Relaxed surfaces of Ba3SnN (P63/mmc)

Miller indices refer to the conventional cell with roughly a = 7.7 Å, c = 6.7 Å. A slab's termination, or an adsorbate's site, needn't be the most stable one. Unless it was free, the lattice is the bulk crystal's, which may come from another functional.

A (10-10) slab (12 Ba, 4 N and 4 Sn atoms, net moment 3.8 μB), relaxed in r2SCAN:
20
Lattice="6.7059 0 0 0 7.7202 0 0 0 26.9432" pbc="T T F"
Ba 1.676 0 8.132
Sn 1.676 3.86 8.28
Ba 5.029 1.904 9.182
Ba 5.029 5.816 9.182
N 3.366 0 10.061
N 6.693 0 10.061
Ba 1.676 1.803 11.29
Ba 1.676 5.917 11.29
Ba 5.029 0 12.238
Sn 5.029 3.86 12.304
Sn 1.676 0 14.64
Ba 1.676 3.86 14.706
Ba 5.029 2.057 15.653
Ba 5.029 5.663 15.653
N 0.013 3.86 16.882
N 3.34 3.86 16.882
Ba 1.676 1.956 17.761
Ba 1.676 5.764 17.761
Sn 5.029 0 18.663
Ba 5.029 3.86 18.811

A (11-20) slab (18 Ba, 6 N and 6 Sn atoms, net moment 4.6 μB), relaxed in r2SCAN:
30
Lattice="6.7059 0 0 0 13.3718 0 0 0 27.1544" pbc="T T F"
Ba 1.676 1.152 8.05
Ba 5.029 12.219 8.05
N 0 0 9.564
N 3.353 0 9.564
Ba 5.029 2.181 9.884
Ba 1.676 11.191 9.884
Sn 1.676 4.162 10.018
Sn 5.029 9.21 10.018
Ba 1.676 1.016 11.625
Ba 5.029 12.356 11.625
Ba 5.029 5.692 11.708
Ba 1.676 7.68 11.708
Sn 5.029 2.152 13.577
Ba 1.676 4.583 13.577
N 0 6.686 13.577
N 3.353 6.686 13.577
Ba 5.029 8.789 13.577
Sn 1.676 11.22 13.577
Ba 5.029 5.692 15.447
Ba 1.676 7.68 15.447
Ba 1.676 1.016 15.529
Ba 5.029 12.356 15.529
Sn 1.676 4.162 17.136
Sn 5.029 9.21 17.136
Ba 5.029 2.181 17.27
Ba 1.676 11.191 17.27
N 0 0 17.59
N 3.353 0 17.59
Ba 1.676 1.152 19.104
Ba 5.029 12.219 19.104

A (21-30) slab (30 Ba, 10 N and 10 Sn atoms, net moment 8.9 μB), relaxed in r2SCAN with the first 22 atoms held:
50
Lattice="6.7059 0 0 0 20.4258 0 0 0 29.8734" pbc="T T F"
N 0 7.295 12.41
N 3.353 7.295 12.41
Ba 1.676 5.235 12.806
Ba 1.676 15.277 12.954
Sn 5.029 2.918 13.252
Ba 5.029 13.216 13.351
Ba 1.676 8.669 13.996
Sn 1.676 18.967 14.094
Ba 5.029 6.608 14.392
Ba 5.029 16.65 14.54
N 0 14.59 14.937
N 3.353 14.59 14.937
Ba 1.676 12.529 15.333
Ba 1.676 2.146 15.481
Sn 5.029 10.213 15.779
Ba 5.029 0.085 15.878
Ba 1.676 15.963 16.523
Sn 1.676 5.836 16.621
Ba 5.029 13.903 16.919
Ba 5.029 3.519 17.067
N 0 1.459 17.464
N 3.353 1.459 17.464
Ba 1.676 0.864 8.065
Ba 5.029 19.011 8.495
Sn 1.676 4.224 9.383
Ba 5.029 2.179 9.645
N 0.004 20.423 9.768
N 3.349 20.423 9.768
Ba 1.676 7.893 10.49
Ba 1.676 18.354 10.475
Ba 5.029 5.738 10.914
Sn 5.029 16.417 10.978
Ba 1.676 1.388 11.609
Sn 1.676 11.496 11.811
Ba 5.029 19.846 12.006
Ba 5.029 9.384 12.151
Ba 1.676 19.796 17.722
Ba 1.676 9.333 17.867
Sn 5.029 17.684 18.063
Ba 5.029 7.366 18.264
Sn 1.676 12.763 18.895
Ba 1.676 3.016 18.959
Ba 5.029 0.861 19.384
Ba 5.029 10.826 19.399
N 3.357 8.757 20.105
N 6.702 8.757 20.105
Ba 1.676 6.574 20.229
Sn 5.029 4.53 20.49
Ba 1.676 10.169 21.378
Ba 5.029 7.89 21.809

A (10-11) slab (18 Ba, 6 N and 6 Sn atoms, net moment 4.8 μB), relaxed in r2SCAN with the first 13 atoms held:
30
Lattice="7.7202 0 0 3.8601 9.4695 0 0 0 30.0041" pbc="T T F"
Ba 5.677 5.167 12.635
Ba 9.763 5.167 12.635
N 3.86 7.095 13.075
Ba 5.677 9.023 13.516
Ba 9.763 9.023 13.516
Sn 3.86 2.761 15.048
Ba 7.72 2.669 15.141
N 0 0 15.443
Ba 3.86 6.801 15.745
Sn 7.72 6.709 15.837
Ba 1.817 0.446 17.369
Ba 5.903 0.446 17.369
N 7.72 2.374 17.81
Ba 3.847 0.19 7.577
N 3.853 2.31 8.497
Ba 2.041 4.071 8.895
Ba 5.676 4.063 8.89
Sn 7.723 7.385 10.339
Ba 3.862 7.475 10.42
N 3.861 4.765 10.597
Ba 3.862 1.894 11.056
Sn 7.724 2.026 11.271
Ba 5.819 4.304 18.032
Ba 9.433 4.329 18.32
Sn 3.858 7.449 19.519
Ba 7.755 7.248 20.046
Sn 3.851 1.852 20.201
N 7.145 4.781 20.245
Ba 7.684 2.098 20.459
Ba 5.136 4.864 21.644
